Relaxed crystal structures

BiAlO3 (I4/m), relaxed in r2SCAN:
{"group": "I4/m", "cell": {"a": 11.842, "c": 3.621}, "sites": [["Bi", "8h", 0.172, 0.144, 0], ["Al", "8h", 0.4704, 0.1307, 0], ["O", "8h", 0.3932, 0.9784, 0], ["O", "8h", 0.334, 0.2141, 0], ["O", "8h", 0.5486, 0.2671, 0]]}

BiScO3 (Pnma), relaxed in r2SCAN:
{"group": "Pnma", "cell": {"a": 7.775, "b": 3.29, "c": 10.774}, "sites": [["Bi", "4c", 0.4934, 0.75, 0.1749], ["Sc", "4c", 0.1675, 0.25, 0.0353], ["O", "4c", 0.0144, 0.75, 0.1042], ["O", "4c", 0.3332, 0.75, -0.0075], ["O", "4c", 0.3142, 0.25, 0.2042]]}

BiRhO3 (I4/m), relaxed in r2SCAN:
{"group": "I4/m", "cell": {"a": 12.168, "c": 3.895}, "sites": [["Bi", "8h", 0.1773, 0.1447, 0], ["Rh", "8h", 0.4699, 0.1311, 0], ["O", "8h", 0.3956, 0.976, 0], ["O", "8h", 0.3316, 0.2236, 0], ["O", "8h", 0.5538, 0.2739, 0]]}

BiScO3 (I4/m), relaxed in r2SCAN:
{"group": "I4/m", "cell": {"a": 12.636, "c": 3.887}, "sites": [["Bi", "8h", 0.1796, 0.15, 0], ["Sc", "8h", 0.4762, 0.1389, 0], ["O", "8h", 0.3918, 0.9801, 0], ["O", "8h", 0.3288, 0.2183, 0], ["O", "8h", 0.5612, 0.2772, 0]]}

Bi2Si4O11 (P42/m), relaxed in r2SCAN:
{"group": "P4_2/m", "cell": {"a": 8.565, "c": 7.685}, "sites": [["Bi", "4j", 0.07, 0.2213, 0], ["Si", "8k", 0.3152, 0.6693, 0.2028], ["O", "2a", 0, 0, 0], ["O", "4j", 0.3165, 0.7188, 0], ["O", "8k", 0.1784, 0.7619, 0.3009], ["O", "8k", 0.2875, 0.4815, 0.2082]]}

Bi2Si4O11 (P42/m), relaxed in HSE06:
{"group": "P4_2/m", "cell": {"a": 8.634, "c": 7.72}, "sites": [["Bi", "4j", 0.0737, 0.2182, 0], ["Si", "8k", 0.3125, 0.666, 0.2033], ["O", "2a", 0, 0, 0], ["O", "4j", 0.3048, 0.7085, 0], ["O", "8k", 0.1797, 0.7601, 0.3029], ["O", "8k", 0.2872, 0.4801, 0.2179]]}

Bi2Ge4O11 (P42/m), relaxed in r2SCAN:
{"group": "P4_2/m", "cell": {"a": 8.75, "c": 7.979}, "sites": [["Bi", "4j", 0.0769, 0.214, 0], ["Ge", "8k", 0.312, 0.6738, 0.2025], ["O", "2a", 0, 0, 0], ["O", "4j", 0.3296, 0.7467, 0], ["O", "8k", 0.1628, 0.7634, 0.3046], ["O", "8k", 0.2828, 0.4766, 0.1818]]}

Bi2Si4O11 (P1), relaxed in r2SCAN:
{"group": "P1", "cell": {"a": 8.563, "b": 5.207, "c": 6.933, "alpha": 90.66, "beta": 96.86, "gamma": 90.57}, "sites": [["Bi", "1a", 0.926, 0.25, 0.509], ["Bi", "1a", 0.2803, 0.6874, 0.4711], ["Si", "1a", 0.0577, -0.0041, 0.0969], ["Si", "1a", 0.8726, 0.4805, 0.0469], ["Si", "1a", 0.3659, -0.0228, 0.9083], ["Si", "1a", 0.5324, 0.485, 0.8528], ["O", "1a", 0.9522, 0.214, -0.0203], ["O", "1a", 0.997, 0.7126, 0.0243], ["O", "1a", 0.0563, 0.0236, 0.3294], ["O", "1a", 0.239, 0.0299, 0.0601], ["O", "1a", 0.8308, 0.4597, 0.2659], ["O", "1a", 0.7224, 0.5271, 0.8876], ["O", "1a", 0.2814, -0.0332, 0.6882], ["O", "1a", 0.4746, 0.5008, 0.6249], ["O", "1a", 0.4949, 0.2078, 0.9419], ["O", "1a", 0.4517, 0.709, 0.9725], ["O", "1a", 0.1022, 0.5022, 0.5924]]}

Bi2Si4O11 (P2/c), relaxed in r2SCAN:
{"group": "P2/c", "cell": {"a": 6.191, "b": 5.051, "c": 17.385, "beta": 93.37}, "sites": [["Bi", "4g", 0.764, 0.2614, 0.4749], ["Si", "4g", 0.4149, 0.0188, 0.3341], ["Si", "4g", 0.1217, 0.5191, 0.3336], ["O", "2f", 0.5, 0.9606, 0.25], ["O", "2e", 0, 0.491, 0.25], ["O", "4g", 0.3294, 0.3221, 0.3385], ["O", "4g", 0.2157, 0.8172, 0.3472], ["O", "4g", 0.5981, 0.9774, 0.4026], ["O", "4g", 0.967, 0.4641, 0.4024], ["O", "2a", 0, 0, 0]]}
